Computed properties of Cs5Cl4I (P4/mmm)

The formula and the starting structure were drawn at random, so another structure may well be more stable.

We optimised the atoms and lattice with plane-wave PBE in Quantum ESPRESSO, keeping the symmetry. We then ran G0W0@PBE (VASP) and r2SCAN (VASP) on the result. For comparison we relaxed it with the machine-learned potential PET-MAD-S 1.6.

Computing times, on virtual CPUs of a shared server
Method | k-points | One run
PBE (Quantum ESPRESSO) | 2×2×5 | 3.2 min on 2 CPUs
r2SCAN (VASP) | 2×2×5 | not given
PBE0@PBE (GPAW) | 1×1×3 | not given
G0W0@PBE (VASP) | 1×1×3 | not given
PET-MAD-S 1.6 | n/a | under 1 s on 1 CPU
One run is the wall time to compute the 10-atom cell from scratch, at fixed geometry with those k-points, plus any analysis of its bands, orbitals and charges, which differs between methods.

The G0W0@PBE gap is rough, as its k-mesh is coarse. Spin-orbit coupling is left out of the properties listed below, though the crystal holds I. The formation energy's elemental references include the I2 molecule.

The crystal is tetragonal (P4/mmm). Its primitive cell in POSCAR format:
Cs5Cl4I
1.0
10.2113 0 0
0 10.2113 0
0 0 4.4073
Cl I Cs
4 1 5
Direct
0.6927 0 0
0.3073 0 0
0 0.3073 0
0 0.6927 0
0.5 0.5 0
0 0 0.5
0.5 0.1814 0.5
0.1814 0.5 0.5
0.8186 0.5 0.5
0.5 0.8186 0.5

Property | Method and value
Band gap (eV) | PBE gives 4.05, G0W0@PBE gives 6.32, r2SCAN gives 4.60
Formation energy (eV/atom) | PBE gives −1.836, PET-MAD-S 1.6 gives −2.091
Volume per atom (Å³) | PBE gives 45.96, PET-MAD-S 1.6 gives 44.11
Bulk modulus (GPa) | PBE gives 9, PET-MAD-S 1.6 gives 11
Harmonic-mean electron mass (m_e) | r2SCAN gives 0.455
Shear modulus (GPa) | PBE gives 4, PET-MAD-S 1.6 gives 6
Highest TO phonon at Γ (cm⁻¹) | PBE gives 139, PET-MAD-S 1.6 gives 154

In PBE the gap is direct; the valence edge is mainly I p; the conduction edge is mainly Cs s.

At 0 K, PBE finds a vibration that is very soft or unstable.